Relaxed structures from a DFT study of Si in place of Hf at the 180° domain wall on (010) in polar orthorhombic (Pca21) HfO2

They can include metastable forms and reference structures, such as a clean host or a free molecule. Learned potentials proposed many of the starting structures, and made any amorphous part.

The defect with the wall at one place (Hf111O224Si), relaxed in r2SCAN+rVV10:
336
Lattice="10.0866 5.2312 0 0 10.4624 0 0.0001 0.0002 35.0619" pbc="T T T"
O 1.296 1.249 0.224
O 1.296 6.48 0.224
O 6.339 6.48 0.225
O 3.817 6.601 0.225
O 8.861 6.601 0.225
O 6.339 11.711 0.225
O 3.817 11.832 0.225
O 8.861 11.832 0.225
Hf 2.598 5.052 1.15
Hf 2.598 10.283 1.15
Hf 0.076 2.796 1.151
Hf 5.119 2.796 1.15
Hf 7.641 5.052 1.15
Hf 0.076 8.028 1.151
Hf 5.119 8.028 1.15
Hf 7.641 10.283 1.15
O 1.949 3.283 2.114
O 4.47 4.564 2.114
O 1.949 8.514 2.114
O 6.992 8.514 2.115
O 4.47 9.795 2.114
O 9.514 9.795 2.115
O 6.992 13.746 2.115
O 9.513 15.026 2.115
O 1.965 5.901 2.882
O 7.009 5.901 2.883
O 4.487 7.176 2.882
O 9.53 7.176 2.884
O 1.965 11.132 2.882
O 7.009 11.132 2.883
O 4.487 12.407 2.882
O 9.531 12.407 2.884
Hf 0.11 0.173 3.84
Hf 2.631 2.441 3.839
Hf 0.11 5.404 3.84
Hf 5.153 5.404 3.839
Hf 2.631 7.672 3.839
Hf 7.675 7.672 3.839
Hf 5.153 10.635 3.839
Hf 7.675 12.903 3.84
O 3.893 3.846 4.799
O 1.371 3.997 4.8
O 6.415 3.997 4.801
O 3.893 9.077 4.799
O 8.936 9.077 4.801
O 1.371 9.229 4.801
O 6.415 9.228 4.8
O 8.936 14.308 4.802
O 1.372 1.383 5.215
O 3.893 6.46 5.215
O 8.937 6.46 5.217
O 1.372 6.615 5.216
O 6.415 6.614 5.216
O 3.893 11.691 5.214
O 8.937 11.691 5.217
O 6.416 11.845 5.216
Hf 0.113 2.785 6.172
Hf 5.156 2.785 6.17
Hf 2.634 5.057 6.17
Hf 7.677 5.056 6.171
Hf 0.113 8.016 6.172
Hf 5.156 8.016 6.17
Hf 2.635 10.289 6.17
Hf 7.678 10.287 6.171
O 1.953 3.298 7.152
O 4.474 4.543 7.153
O 1.953 8.529 7.153
O 6.995 8.53 7.156
O 4.475 9.775 7.151
O 9.517 9.773 7.155
O 6.995 13.761 7.156
O 9.514 15.003 7.158
O 1.958 5.913 7.881
O 7.003 5.914 7.883
O 4.481 7.156 7.88
O 9.524 7.157 7.885
O 1.957 11.145 7.881
O 7.007 11.146 7.884
O 4.481 12.387 7.879
O 9.526 12.389 7.886
Hf 0.126 0.166 8.861
Hf 2.649 2.441 8.857
Hf 0.127 5.396 8.86
Hf 5.171 5.397 8.858
Hf 2.647 7.672 8.857
Hf 7.692 7.672 8.859
Hf 5.173 10.628 8.856
Hf 7.695 12.905 8.86
O 3.914 3.836 9.822
O 1.39 4 9.825
O 6.438 4.002 9.829
O 3.913 9.068 9.817
O 8.956 9.067 9.829
O 1.388 9.233 9.826
O 6.437 9.231 9.826
O 8.959 14.298 9.838
O 1.393 1.385 10.231
O 8.959 6.45 10.24
O 3.913 6.452 10.227
O 1.392 6.614 10.231
O 6.437 6.615 10.234
O 3.915 11.684 10.224
O 8.961 11.684 10.239
O 6.439 11.847 10.233
Hf 0.132 2.781 11.197
Hf 5.18 2.783 11.192
Hf 2.656 5.054 11.191
Hf 7.696 5.051 11.201
Hf 0.137 8.008 11.2
Hf 5.175 8.012 11.19
Hf 2.659 10.287 11.188
Hf 7.699 10.286 11.195
O 1.97 3.294 12.17
O 4.494 4.54 12.171
O 1.988 8.517 12.156
O 7.01 8.534 12.187
O 4.505 9.778 12.161
O 9.531 9.77 12.18
O 7.01 13.761 12.196
O 9.52 14.986 12.205
O 1.969 5.9 12.904
O 7.024 5.918 12.907
O 4.499 7.146 12.893
O 9.539 7.152 12.913
O 1.967 11.141 12.895
O 7.038 11.159 12.907
O 4.49 12.382 12.886
O 9.551 12.397 12.925
Hf 0.14 0.168 13.888
Hf 2.662 2.441 13.87
Hf 0.128 5.385 13.896
Hf 5.192 5.391 13.878
Hf 2.659 7.651 13.866
Hf 7.707 7.676 13.888
Hf 5.212 10.633 13.86
Hf 7.728 12.914 13.907
O 3.93 3.833 14.827
O 1.392 3.98 14.847
O 3.947 9.057 14.805
O 1.411 9.213 14.79
O 6.455 9.233 14.848
O 6.468 4.02 14.859
O 8.974 9.053 14.854
O 8.991 14.307 14.958
O 1.412 1.367 15.243
O 3.928 6.451 15.242
O 3.942 11.686 15.227
O 6.454 11.856 15.249
O 8.981 6.451 15.29
O 1.395 6.602 15.253
O 6.459 6.6 15.263
O 8.97 11.666 15.27
Hf 2.705 10.252 16.104
Hf 0.144 2.757 16.24
Hf 5.195 2.792 16.209
Hf 2.658 5.059 16.204
Hf 5.2 8.003 16.221
Hf 7.701 10.27 16.239
Hf 7.718 5.077 16.261
Hf 0.173 8.009 16.261
O 2.005 3.27 17.144
O 2.069 8.481 17.078
O 4.542 9.787 17.14
O 4.502 4.556 17.156
O 7.085 8.469 17.166
O 9.551 9.715 17.207
O 7.059 13.759 17.172
O 9.772 15.059 17.352
O 2.011 11.092 17.85
O 1.942 5.89 17.927
O 6.979 5.89 17.943
O 4.458 7.184 17.925
O 6.986 11.112 17.941
O 4.476 12.414 17.923
O 9.504 12.383 17.925
O 9.721 6.965 18.026
Si 0.521 10.712 18.563
Hf 2.598 2.472 18.882
Hf 0.057 5.421 18.912
Hf 5.077 5.417 18.903
Hf 2.579 7.699 18.86
Hf 5.113 10.649 18.886
Hf 7.623 12.924 18.931
Hf 7.656 7.595 18.951
O 1.163 9.272 19.558
O 1.276 3.843 19.814
O 6.265 3.863 19.808
O 3.767 4 19.804
O 6.314 9.065 19.809
O 3.762 9.236 19.794
O 8.838 9.213 19.798
O 8.75 14.396 19.87
O 1.175 1.248 20.015
O 1.291 6.692 20.236
O 3.789 6.495 20.253
O 6.29 6.584 20.254
O 3.772 11.741 20.255
O 8.859 11.698 20.279
O 6.323 11.829 20.277
O 8.757 6.569 20.403
Hf 10.053 7.98 21.141
Hf 10.048 13.339 21.123
Hf 5.03 2.81 21.205
Hf 2.493 5.07 21.199
Hf 7.574 5.059 21.173
Hf 5.021 8.03 21.186
Hf 2.483 10.307 21.162
Hf 7.563 10.273 21.194
O 3.155 3.303 22.135
O 0.629 4.581 22.115
O 3.12 8.527 22.099
O 0.662 9.803 22.11
O 5.676 9.798 22.136
O 5.678 4.567 22.152
O 8.231 8.549 22.18
O 8.238 13.771 22.203
O 0.681 1.915 22.84
O 3.156 5.914 22.908
O 0.614 7.192 22.888
O 5.672 7.192 22.911
O 3.167 11.142 22.88
O 8.17 11.138 22.927
O 5.671 12.422 22.926
O 8.187 5.898 22.95
Hf 2.469 7.68 23.847
Hf 10.048 10.655 23.838
Hf 2.497 2.444 23.862
Hf 5.022 5.417 23.875
Hf 10.047 5.405 23.858
Hf 7.541 7.68 23.877
Hf 5.02 10.644 23.868
Hf 7.54 12.916 23.886
O 1.236 3.851 24.806
O 6.281 3.86 24.835
O 3.761 4.006 24.819
O 1.229 9.09 24.816
O 6.277 9.09 24.827
O 3.751 9.237 24.808
O 8.804 9.24 24.834
O 8.807 14.473 24.85
O 1.232 1.236 25.216
O 1.233 6.469 25.227
O 3.752 6.628 25.235
O 8.812 6.628 25.247
O 3.754 11.852 25.233
O 6.28 6.473 25.251
O 6.274 11.698 25.257
O 8.801 11.857 25.25
Hf 5.021 2.793 26.2
Hf 2.499 5.071 26.186
Hf 7.546 5.069 26.204
Hf 5.016 8.025 26.195
Hf 10.07 8.033 26.194
Hf 2.497 10.298 26.19
Hf 7.546 10.298 26.199
Hf 10.066 13.255 26.198
O 3.182 3.308 27.169
O 5.709 4.55 27.18
O 0.669 4.557 27.171
O 3.181 8.541 27.169
O 8.235 8.539 27.181
O 0.668 9.786 27.174
O 5.707 9.78 27.179
O 8.232 13.771 27.186
O 0.673 1.937 27.902
O 3.191 5.922 27.901
O 8.233 5.921 27.914
O 0.67 7.169 27.908
O 5.709 7.171 27.908
O 3.193 11.153 27.901
O 8.232 11.151 27.913
O 5.708 12.403 27.914
Hf 2.511 2.448 28.88
Hf 5.032 5.411 28.884
Hf 10.076 5.41 28.884
Hf 2.511 7.679 28.881
Hf 7.553 7.682 28.885
Hf 5.032 10.64 28.884
Hf 10.076 10.64 28.884
Hf 7.554 12.911 28.888
O 1.253 3.852 29.841
O 6.297 3.853 29.846
O 3.775 4.005 29.841
O 1.254 9.083 29.842
O 6.296 9.084 29.845
O 3.775 9.235 29.841
O 8.819 9.236 29.845
O 8.82 14.468 29.846
O 1.251 1.237 30.257
O 1.252 6.468 30.258
O 6.294 6.469 30.261
O 3.772 6.619 30.258
O 8.817 6.621 30.261
O 6.294 11.699 30.263
O 3.772 11.85 30.258
O 8.817 11.85 30.262
Hf 5.035 2.793 31.215
Hf 2.514 5.061 31.213
Hf 7.557 5.062 31.215
Hf 5.035 8.024 31.215
Hf 10.079 8.025 31.215
Hf 2.514 10.293 31.213
Hf 7.557 10.293 31.216
Hf 10.08 13.256 31.215
O 3.179 3.29 32.175
O 0.659 4.564 32.176
O 5.701 4.563 32.177
O 3.179 8.522 32.175
O 8.224 8.521 32.178
O 0.659 9.796 32.176
O 5.701 9.794 32.178
O 8.223 13.753 32.177
O 0.672 1.952 32.945
O 3.194 5.901 32.944
O 8.237 5.901 32.947
O 0.672 7.183 32.946
O 5.715 7.183 32.946
O 3.194 11.132 32.944
O 8.236 11.132 32.947
O 5.714 12.415 32.946
Hf 0.023 0.183 33.904
Hf 2.545 2.438 33.903
Hf 0.024 5.414 33.904
Hf 5.067 5.414 33.904
Hf 2.545 7.669 33.903
Hf 7.588 7.669 33.904
Hf 5.067 10.645 33.905
Hf 7.588 12.9 33.904
O 3.846 3.866 34.834
O 1.324 3.984 34.835
O 6.368 3.985 34.835
O 3.846 9.097 34.834
O 8.89 9.097 34.835
O 1.324 9.216 34.835
O 6.368 9.216 34.835
O 8.89 14.328 34.835

The defect with the wall at one place (Hf111O224Si), relaxed in r2SCAN+rVV10:
336
Lattice="10.0866 5.2312 0 0 10.4624 0 0.0001 0.0002 35.0619" pbc="T T T"
O 1.3 1.25 0.225
O 1.3 6.481 0.225
O 6.343 6.481 0.226
O 3.821 6.6 0.225
O 8.865 6.6 0.225
O 6.343 11.712 0.227
O 3.821 11.832 0.225
O 8.865 11.832 0.225
Hf 0.079 2.798 1.152
Hf 5.122 2.798 1.151
Hf 2.6 5.054 1.152
Hf 7.644 5.054 1.153
Hf 0.079 8.029 1.152
Hf 5.122 8.029 1.151
Hf 2.6 10.285 1.152
Hf 7.644 10.285 1.153
O 1.951 3.286 2.114
O 4.473 4.567 2.114
O 1.951 8.518 2.114
O 6.994 8.518 2.115
O 4.473 9.798 2.114
O 9.516 9.798 2.115
O 6.994 13.749 2.115
O 9.516 15.029 2.115
O 1.965 5.905 2.883
O 7.009 5.905 2.884
O 4.486 7.18 2.883
O 9.529 7.181 2.883
O 1.965 11.136 2.883
O 7.009 11.136 2.884
O 4.486 12.412 2.883
O 9.529 12.412 2.884
Hf 0.107 0.179 3.841
Hf 2.629 2.446 3.841
Hf 0.107 5.41 3.841
Hf 5.151 5.41 3.84
Hf 2.629 7.677 3.841
Hf 7.673 7.677 3.841
Hf 5.151 10.641 3.84
Hf 7.672 12.909 3.842
O 3.889 3.853 4.799
O 1.368 4.004 4.8
O 6.411 4.004 4.8
O 3.889 9.084 4.8
O 8.932 9.084 4.801
O 1.368 9.236 4.801
O 6.411 9.235 4.8
O 8.933 14.316 4.801
O 1.367 1.391 5.216
O 3.889 6.467 5.215
O 8.933 6.467 5.217
O 1.368 6.622 5.216
O 6.411 6.622 5.216
O 3.889 11.698 5.215
O 8.933 11.698 5.217
O 6.411 11.852 5.216
Hf 0.108 2.794 6.172
Hf 5.151 2.793 6.171
Hf 2.629 5.066 6.172
Hf 7.672 5.066 6.173
Hf 0.108 8.025 6.172
Hf 5.151 8.025 6.171
Hf 2.629 10.298 6.172
Hf 7.673 10.296 6.173
O 1.945 3.309 7.153
O 4.467 4.552 7.152
O 1.944 8.541 7.154
O 6.988 8.54 7.155
O 4.468 9.784 7.153
O 9.511 9.784 7.154
O 6.989 13.771 7.154
O 9.509 15.014 7.156
O 1.95 5.925 7.881
O 6.994 5.925 7.882
O 4.471 7.167 7.88
O 9.514 7.169 7.883
O 1.95 11.157 7.881
O 6.997 11.156 7.883
O 4.473 12.399 7.88
O 9.517 12.401 7.884
Hf 0.117 0.181 8.859
Hf 2.64 2.456 8.859
Hf 0.117 5.409 8.86
Hf 5.16 5.41 8.858
Hf 2.638 7.685 8.858
Hf 7.681 7.685 8.861
Hf 5.163 10.64 8.858
Hf 7.685 12.916 8.86
O 3.903 3.851 9.824
O 1.381 4.018 9.825
O 6.426 4.013 9.825
O 3.902 9.08 9.822
O 8.944 9.081 9.827
O 1.378 9.248 9.829
O 6.425 9.246 9.827
O 8.948 14.312 9.834
O 1.381 1.403 10.228
O 3.902 6.466 10.229
O 8.947 6.463 10.237
O 1.381 6.633 10.232
O 6.424 6.629 10.231
O 3.904 11.697 10.226
O 8.948 11.699 10.236
O 6.427 11.861 10.231
Hf 0.12 2.799 11.195
Hf 5.168 2.797 11.193
Hf 2.642 5.075 11.197
Hf 7.683 5.065 11.195
Hf 0.121 8.026 11.198
Hf 5.163 8.025 11.194
Hf 2.645 10.304 11.188
Hf 7.686 10.303 11.198
O 1.955 3.316 12.17
O 4.477 4.554 12.174
O 6.996 8.548 12.183
O 1.951 8.551 12.18
O 4.478 9.786 12.17
O 9.523 9.792 12.175
O 6.994 13.775 12.19
O 9.5 15.003 12.206
O 1.955 5.935 12.904
O 7.002 5.933 12.893
O 4.478 7.168 12.897
O 9.524 7.17 12.905
O 1.952 11.166 12.887
O 7.012 11.17 12.906
O 4.476 12.394 12.889
O 9.525 12.416 12.916
Hf 0.137 0.183 13.881
Hf 2.658 2.461 13.864
Hf 0.117 5.422 13.886
Hf 5.18 5.409 13.877
Hf 2.643 7.695 13.884
Hf 7.69 7.683 13.88
Hf 5.175 10.64 13.875
Hf 7.706 12.925 13.904
O 3.923 3.847 14.835
O 1.39 4.028 14.836
O 3.915 9.079 14.842
O 8.955 9.076 14.832
O 6.429 9.243 14.848
O 6.456 4.028 14.854
O 1.4 9.275 14.85
O 8.983 14.313 14.962
O 1.403 1.414 15.23
O 3.913 6.464 15.241
O 6.44 6.621 15.244
O 3.914 11.694 15.235
O 6.428 11.867 15.239
O 8.966 6.454 15.267
O 1.373 6.658 15.257
O 8.948 11.682 15.263
Hf 0.137 2.788 16.189
Hf 5.174 2.794 16.212
Hf 2.651 5.08 16.196
Hf 5.174 8.011 16.219
Hf 2.655 10.316 16.206
Hf 7.679 10.284 16.212
Hf 7.712 5.071 16.255
Hf 0.146 8.048 16.292
O 1.956 3.321 17.166
O 4.462 4.541 17.194
O 1.985 8.543 17.156
O 7.035 8.483 17.18
O 9.481 9.723 17.212
O 4.472 9.772 17.187
O 7.007 13.761 17.188
O 9.589 15.079 17.477
O 1.925 5.93 17.885
O 6.913 5.918 17.873
O 9.665 7.094 17.922
O 4.427 7.169 17.907
O 1.821 11.135 17.901
O 6.935 11.111 17.895
O 4.416 12.371 17.885
O 9.489 12.364 17.911
Si 0.263 0.358 18.73
Hf 2.616 2.482 18.872
Hf 0.109 5.37 18.875
Hf 5.138 5.409 18.897
Hf 7.738 7.574 18.865
Hf 2.601 7.699 18.86
Hf 5.125 10.627 18.907
Hf 7.645 12.856 18.897
O 1.109 9.448 19.719
O 3.857 3.864 19.833
O 6.355 3.994 19.825
O 3.791 9.104 19.823
O 6.38 9.205 19.823
O 1.365 4.04 19.85
O 9.027 6.075 19.918
O 8.928 8.911 19.907
O 1.299 1.425 20.133
O 8.74 13.999 20.088
O 1.361 6.668 20.215
O 8.925 11.514 20.215
O 3.833 11.712 20.25
O 3.893 6.486 20.255
O 6.475 6.613 20.274
O 6.378 11.824 20.273
Hf 2.512 10.322 21.139
Hf 0.152 2.775 21.247
Hf 5.122 2.797 21.212
Hf 7.713 4.997 21.171
Hf 2.62 5.091 21.207
Hf 0.077 7.989 21.219
Hf 5.124 8.036 21.198
Hf 7.651 10.235 21.217
O 1.957 8.545 22.097
O 4.436 9.795 22.14
O 1.955 3.301 22.162
O 4.428 4.563 22.17
O 6.941 8.509 22.191
O 9.513 9.758 22.193
O 6.905 13.758 22.213
O 9.514 14.993 22.209
O 1.895 5.932 22.904
O 6.974 5.874 22.937
O 9.421 7.127 22.859
O 4.45 7.174 22.921
O 6.973 11.11 22.933
O 1.879 11.178 22.876
O 4.443 12.403 22.936
O 9.453 12.386 22.925
Hf 0.048 0.17 23.898
Hf 2.595 2.432 23.902
Hf 0.045 5.409 23.904
Hf 5.122 5.401 23.88
Hf 7.602 7.639 23.892
Hf 2.587 7.678 23.861
Hf 5.1 10.625 23.865
Hf 7.605 12.891 23.892
O 1.286 3.865 24.81
O 6.325 3.857 24.848
O 3.809 3.979 24.823
O 1.285 9.099 24.794
O 6.319 9.082 24.829
O 3.801 9.209 24.813
O 8.844 9.198 24.82
O 8.845 14.433 24.833
O 1.316 1.368 25.261
O 3.829 6.482 25.25
O 8.88 6.479 25.267
O 1.317 6.605 25.259
O 6.351 6.586 25.285
O 3.831 11.701 25.265
O 8.876 11.703 25.285
O 6.349 11.818 25.271
Hf 0.015 2.796 26.199
Hf 5.057 2.787 26.205
Hf 7.579 5.042 26.207
Hf 2.541 5.056 26.192
Hf 0.017 8.022 26.195
Hf 5.051 8.019 26.2
Hf 2.538 10.279 26.199
Hf 7.573 10.273 26.199
O 0.666 9.795 27.149
O 3.183 3.281 27.156
O 0.667 4.566 27.152
O 5.711 4.556 27.172
O 3.181 8.511 27.155
O 8.236 8.51 27.164
O 5.704 9.788 27.164
O 8.237 13.74 27.169
O 0.66 1.944 27.928
O 3.186 5.9 27.925
O 8.225 5.897 27.934
O 0.658 7.175 27.929
O 5.702 7.177 27.934
O 3.182 11.129 27.928
O 8.217 11.123 27.935
O 5.702 12.405 27.936
Hf 0.001 0.173 28.886
Hf 2.523 2.438 28.887
Hf 5.046 5.405 28.892
Hf 2.521 7.668 28.889
Hf 7.566 7.669 28.891
Hf 5.045 10.635 28.892
Hf 10.084 10.635 28.885
Hf 7.566 12.898 28.892
O 1.265 3.852 29.837
O 6.31 3.85 29.845
O 3.787 3.992 29.84
O 1.266 9.083 29.837
O 6.309 9.082 29.843
O 3.787 9.222 29.839
O 8.831 9.222 29.842
O 8.832 14.455 29.843
O 1.265 1.235 30.264
O 1.265 6.466 30.263
O 6.309 6.467 30.27
O 3.785 6.608 30.267
O 8.832 6.608 30.267
O 6.308 11.697 30.271
O 3.786 11.839 30.266
O 8.831 11.839 30.267
Hf 0.005 2.789 31.214
Hf 5.047 2.789 31.217
Hf 2.525 5.055 31.215
Hf 7.57 5.055 31.217
Hf 0.005 8.021 31.215
Hf 5.047 8.021 31.217
Hf 2.526 10.287 31.215
Hf 7.57 10.286 31.217
O 3.186 3.285 32.175
O 0.665 4.562 32.174
O 5.708 4.561 32.177
O 3.187 8.516 32.175
O 8.232 8.515 32.176
O 0.666 9.793 32.174
O 5.708 9.792 32.177
O 8.232 13.746 32.177
O 0.677 1.95 32.947
O 3.197 5.897 32.947
O 8.241 5.897 32.949
O 0.677 7.181 32.947
O 5.719 7.181 32.949
O 3.198 11.128 32.947
O 8.24 11.128 32.949
O 5.719 12.413 32.949
Hf 0.029 0.181 33.905
Hf 2.55 2.436 33.905
Hf 0.029 5.412 33.905
Hf 5.072 5.412 33.906
Hf 2.55 7.667 33.905
Hf 7.594 7.667 33.906
Hf 5.072 10.644 33.906
Hf 7.594 12.899 33.906
O 3.85 3.865 34.835
O 1.329 3.985 34.834
O 6.373 3.985 34.835
O 3.85 9.097 34.835
O 8.894 9.097 34.836
O 1.329 9.216 34.834
O 6.373 9.216 34.835
O 8.894 14.328 34.836
